Relaxed point defects in Lu2Sn2O7 (Fd-3m)

Each is one defect in a periodic cell, named by the atoms that it adds and removes. Nearby atoms may have rearranged, and its site needn't be the most stable one. Unless it was free, the lattice is the bulk crystal's, which may come from another functional.

Sn in place of one O atom (Lu16O55Sn17, charge -1, atomic moments summing to 0.7 μB), loosely relaxed in r2SCAN:
88
Lattice="0 10.2998 0 -10.2998 0 0 0 0 10.2998" pbc="T T T"
Lu -10.14 0.04 0.021
Sn -2.632 2.562 0.025
Sn -0.032 5.195 0.015
Sn -7.7 7.727 0.113
Lu -2.459 7.845 0.117
O -1.265 3.83 0.912
Sn -5.517 0.276 1.205
O -6.801 6.212 1.19
O -1.669 1.293 1.316
O -3.836 3.71 1.271
O -9.063 4.24 1.289
O -3.81 6.513 1.299
O -8.91 1.325 1.362
O -0.928 6.405 1.374
O -9.079 8.651 1.36
O -6.53 8.732 1.435
O -3.865 9.321 1.41
O -6.522 3.603 1.631
O -1.287 8.996 1.741
Sn -2.549 0.006 2.644
Sn -5.026 2.536 2.562
Lu -0.004 2.588 2.562
Sn -7.699 5.04 2.556
Lu -2.568 5.149 2.564
Lu -5.069 7.67 2.705
Sn -0.006 7.686 2.65
Lu -7.909 10.187 2.817
O -8.979 6.376 3.468
O -3.768 1.265 3.737
O -1.195 0.915 3.847
O -6.448 1.664 3.802
O -6.41 6 3.836
O -8.675 3.822 3.875
O -4.203 3.846 3.852
O -1.286 3.853 3.865
O -3.461 8.958 3.859
O -1.254 6.769 3.958
O -9.392 8.924 4.021
O -6.427 8.986 3.987
O -3.822 6.373 4.244
O -9.004 1.23 4.309
Sn -7.693 2.546 5.146
Lu -7.673 7.594 5.132
Sn -0.032 0.001 5.232
Lu -2.576 2.569 5.181
Lu -10.286 5.125 5.15
Sn -5.126 5.109 5.159
Sn -2.597 7.711 5.19
Lu -5.148 10.297 5.201
O -6.377 3.792 6.072
O -1.41 9.08 6.114
O -6.802 1.144 6.313
O -4.083 8.565 6.258
O -0.939 1.386 6.426
O -3.778 4.222 6.395
O -6.121 6.347 6.438
O -9.05 6.437 6.433
O -3.835 1.301 6.472
O -8.953 3.496 6.454
O -1.644 6.513 6.521
O -6.727 8.816 6.683
O -9.227 9.446 6.674
O -1.216 3.964 6.83
Sn -7.717 0.022 7.727
Sn -10.284 2.631 7.735
Lu -5.09 2.735 7.717
Lu -7.717 5.243 7.747
Sn -2.575 5.186 7.747
Lu -0.036 7.732 7.734
Sn -5.219 7.752 7.683
Lu -2.365 0.115 7.779
O -4.063 6.292 8.518
O -9.088 1.286 8.657
O -6.59 1.553 8.857
O -3.571 8.83 8.865
O -9.359 3.947 9.004
O -3.476 3.862 9.002
O -6.431 4.08 9.018
O -6.469 6.893 9.037
O -3.792 1.328 9.093
O -1.257 1.724 9.054
O -1.371 6.138 9.095
O -1.039 9.079 9.086
Sn -5.218 10.152 9.068
O -8.445 9.188 9.239
O -9.064 6.539 9.396
Lu -7.822 2.737 10.203
Lu -5.098 5.253 10.246

Sn in place of one O atom (Lu16O55Sn17, charge -3, atomic moments summing to 0.7 μB), loosely relaxed in r2SCAN:
88
Lattice="0 10.2998 0 -10.2998 0 0 0 0 10.2998" pbc="T T T"
Lu -5.128 5.113 0.03
Lu -2.565 7.706 0.021
Lu -10.147 10.284 0.006
Sn -2.612 2.463 0.085
Sn -7.672 7.772 0.051
O -1.361 3.922 0.8
O -4.132 8.872 1.002
O -1.203 1.36 1.208
O -0.921 6.441 1.235
O -8.73 1.247 1.281
O -9.075 4.212 1.282
O -6.749 6.363 1.263
O -9.15 8.613 1.264
O -6.508 3.73 1.425
O -3.811 6.287 1.355
O -6.67 8.972 1.373
O -3.852 3.425 1.464
O -1.383 8.988 1.638
Sn -5.055 0.527 1.822
Sn -2.516 0.15 2.462
Sn -7.701 5.104 2.543
Lu -2.385 5.068 2.468
Lu -10.124 2.519 2.573
Lu -5.188 7.682 2.599
Sn -0.086 7.695 2.574
Lu -7.883 10.134 2.769
Sn -5.18 3.154 3.086
O -9.131 6.337 3.406
O -6.628 1.545 3.659
O -8.578 3.833 3.842
O -1.021 3.777 3.802
O -3.425 9.124 3.795
O -1.323 0.945 3.874
O -6.606 6.15 3.913
O -1.381 6.754 3.853
O -9.47 8.949 3.904
O -4.05 1.654 3.98
O -6.47 8.98 4.048
O -3.484 4.232 4.084
O -9.088 1.269 4.265
O -4.149 6.677 4.316
Lu -5.093 0.043 5.141
Sn -7.687 2.545 5.123
Lu -10.273 5.133 5.096
Sn -5.18 5.109 5.095
Sn -2.665 7.752 5.117
Lu -2.502 2.611 5.17
Sn -0.055 10.279 5.18
Lu -7.652 7.694 5.266
O -1.342 9.002 6.102
O -6.487 3.831 6.179
O -6.766 1.181 6.313
O -4.044 8.675 6.267
O -0.902 1.311 6.427
O -9.041 3.47 6.376
O -9.052 6.421 6.446
O -1.762 6.476 6.447
O -6.106 6.387 6.468
O -9.062 9.396 6.489
O -3.796 1.299 6.561
O -3.994 4.239 6.567
O -1.294 3.92 6.788
O -6.541 8.922 6.856
Sn -7.702 0.042 7.738
Sn -0.013 2.614 7.7
Sn -2.628 5.13 7.745
Lu -7.66 5.201 7.718
Sn -5.116 7.706 7.711
Lu -0.05 7.716 7.72
Lu -2.432 0.09 7.755
Lu -5.106 2.628 7.762
O -9.111 1.263 8.623
O -3.952 6.318 8.703
O -3.624 8.826 8.711
O -6.556 1.332 8.915
O -1.358 1.742 8.937
O -1.271 6.072 8.949
O -9.338 3.892 8.971
O -6.422 3.985 8.985
O -6.436 6.805 9.031
O -3.516 3.794 9.1
O -1.094 9.035 9.069
O -8.561 9.072 9.072
O -3.828 1.156 9.309
O -9 6.485 9.401
Sn -5.224 9.895 9.631
Lu -7.775 2.684 10.179
Sn -10.294 5.169 10.258

One O vacancy (Lu32O111Sn32, charge +2), loosely relaxed in r2SCAN:
175
Lattice="-10.2998 0 10.2998 0 10.2998 10.2998 -10.2998 10.2998 0" pbc="T T T"
O -1.639 1.287 1.287
O -3.87 3.504 1.29
O -6.785 6.533 1.327
O -9.031 8.639 1.319
Lu -0.027 2.567 2.567
Lu -2.594 5.142 2.576
Sn -7.729 5.166 2.569
Lu -5.148 7.714 2.627
Lu -7.925 10.189 2.685
O -3.87 1.29 3.505
O -9.027 6.434 3.508
O -4.228 3.864 3.865
O -1.3 3.854 3.854
O -6.445 6.078 3.87
O -9.433 8.994 3.879
O -6.473 8.991 3.882
O -11.594 11.228 3.863
O -3.879 6.451 4.219
O -9.031 11.554 4.235
Lu -2.594 2.576 5.143
Sn -5.155 5.149 5.149
Lu -0.022 5.145 5.146
Sn -7.729 2.568 5.167
Lu -7.723 7.699 5.174
Lu -5.148 10.247 5.159
Lu -15.442 10.292 5.161
Sn -10.335 10.297 5.178
O -6.445 3.869 6.079
O -11.614 9.012 6.101
O -6.785 11.546 6.341
O -9.027 3.507 6.435
O -11.948 6.437 6.437
O -9.025 6.436 6.437
O -6.093 6.437 6.437
O -1.66 6.437 6.437
O -14.186 8.643 6.423
O -3.879 8.655 6.422
O -9.028 9.366 6.44
O -11.255 11.589 6.445
O -9.004 13.789 6.42
O -6.785 1.327 6.533
O -3.879 4.219 6.451
O -14.168 11.59 6.457
O -6.445 9.004 6.795
O -11.589 14.164 6.786
Lu -5.148 2.626 7.715
Lu -7.723 5.173 7.7
Lu -10.298 7.728 7.729
Sn -5.155 7.724 7.724
Lu -0.022 7.727 7.728
Lu -12.841 10.297 7.697
Sn -7.729 10.304 7.707
Lu -2.594 10.297 7.731
Sn -10.303 12.879 7.716
Sn -12.87 15.447 7.726
Lu -7.762 15.446 7.728
Sn -18.031 10.317 7.77
O -9.031 1.319 8.64
O -14.186 6.422 8.644
O -9.012 11.594 8.641
O -3.879 6.422 8.655
O -9.433 3.878 8.995
O -6.472 3.882 8.992
O -11.614 6.101 9.013
O -6.445 6.795 9.004
O -14.478 8.979 8.98
O -11.58 9.015 9.015
O -8.639 9.019 9.019
O -4.228 9.008 9.009
O -1.3 9.019 9.019
O -6.433 11.24 8.981
O -11.603 11.943 9.001
O -13.802 14.154 9.018
O -9.376 14.175 8.999
O -6.438 14.18 8.993
O -11.59 16.388 9.009
O -16.813 11.29 9.247
O -9.028 6.439 9.366
O -14.202 11.598 9.409
O -3.87 11.583 9.369
O -9.004 16.754 9.385
Lu -7.925 2.684 10.19
Lu -5.148 5.159 10.246
Sn -15.407 10.208 10.209
Lu -15.442 5.16 10.293
Sn -10.335 5.177 10.298
Lu -12.841 7.696 10.298
Sn -7.729 7.706 10.305
Lu -2.594 7.731 10.298
Sn -18.031 7.77 10.318
Lu -10.282 10.293 10.294
Sn -5.164 10.297 10.297
Lu -0.028 10.306 10.307
Sn -12.865 12.867 10.306
Lu -7.722 12.881 10.29
Sn -2.585 12.872 10.302
Sn -10.303 15.457 10.294
O -11.594 3.862 11.229
O -6.432 8.98 11.241
O -11.603 14.172 11.231
O -16.813 9.247 11.291
O -6.784 6.34 11.546
O -9.031 4.234 11.555
O -11.255 6.445 11.589
O -14.168 6.456 11.591
O -9.012 8.64 11.595
O -14.202 9.407 11.598
O -3.87 9.369 11.583
O -19.273 11.586 11.587
O -11.934 11.587 11.587
O -9.002 11.586 11.587
O -6.099 11.586 11.587
O -14.204 13.764 11.573
O -9.012 14.532 11.579
O -14.168 16.716 11.582
O -11.255 16.729 11.584
O -11.602 9.001 11.943
O -16.814 13.925 11.884
O -6.433 14.192 11.933
O -11.593 19.311 11.945
Sn -10.303 7.715 12.88
Sn -12.865 10.305 12.867
Lu -7.722 10.289 12.882
Sn -2.585 10.301 12.872
Lu -10.282 12.879 12.88
Sn -5.164 12.876 12.876
Sn -18.031 15.403 12.856
Lu -12.84 15.477 12.876
Lu -15.442 18.012 12.88
Sn -10.335 17.996 12.876
Sn -15.407 12.965 12.965
O -9.004 6.419 13.789
O -14.203 11.574 13.764
O -16.813 11.882 13.927
O -18.974 14.124 14.125
O -16.727 16.317 14.121
O -11.59 6.786 14.165
O -13.803 9.018 14.155
O -9.376 8.998 14.175
O -6.438 8.993 14.18
O -11.603 11.23 14.173
O -6.433 11.932 14.193
O -14.477 14.193 14.193
O -11.579 14.159 14.159
O -8.639 14.154 14.155
O -11.614 17.072 14.161
O -13.802 19.311 14.161
O -9.012 11.579 14.533
O -14.186 16.75 14.53
Sn -12.87 7.726 15.448
Lu -7.762 7.727 15.446
Sn -18.03 12.856 15.404
Lu -10.297 15.444 15.445
Sn -10.303 10.294 15.458
Lu -12.84 12.876 15.477
Sn -15.461 15.467 15.467
Sn -12.887 18.018 15.455
O -16.727 14.12 16.317
O -11.59 9.008 16.388
O -14.168 11.582 16.716
O -11.255 11.584 16.729
O -19.34 16.736 16.737
O -16.434 16.736 16.736
O -9.004 9.384 16.754
O -14.186 14.529 16.751
O -11.614 14.16 17.073
O -16.728 19.352 17.156
Lu -15.442 12.88 18.012
Sn -10.335 12.875 17.996
Sn -12.887 15.455 18.018
Sn -15.462 18.005 18.006
O -11.594 11.945 19.311
O -13.802 14.16 19.312
O -18.974 19.348 19.348
O -16.727 17.156 19.353
